Relaxed structures from a DFT study of these cases:
- cleavage on the (101) plane of In (I4/mmm); body-centred tetragonal structure
- the (101) surface of In (I4/mmm); body-centred tetragonal structure, cut between atomic planes 2.72 Å apart

They can include metastable forms, forms that only their symmetry keeps from distorting, and reference structures, such as a clean host or a free molecule. Many lattices were held, and may come from another functional. Learned potentials proposed many of the starting structures, and made any amorphous part.

A slab (6 In atoms), relaxed in r2SCAN with the first 2 atoms held:
6
Lattice="3.2271 0 0 1.6136 2.9937 0 0 0 26.1" pbc="T T F"
In 1.614 2.224 11.687
In 3.227 0.97 14.405
In 3.239 1.752 6.27
In 1.566 0.514 8.981
In 3.204 2.708 17.099
In 1.637 1.478 19.804
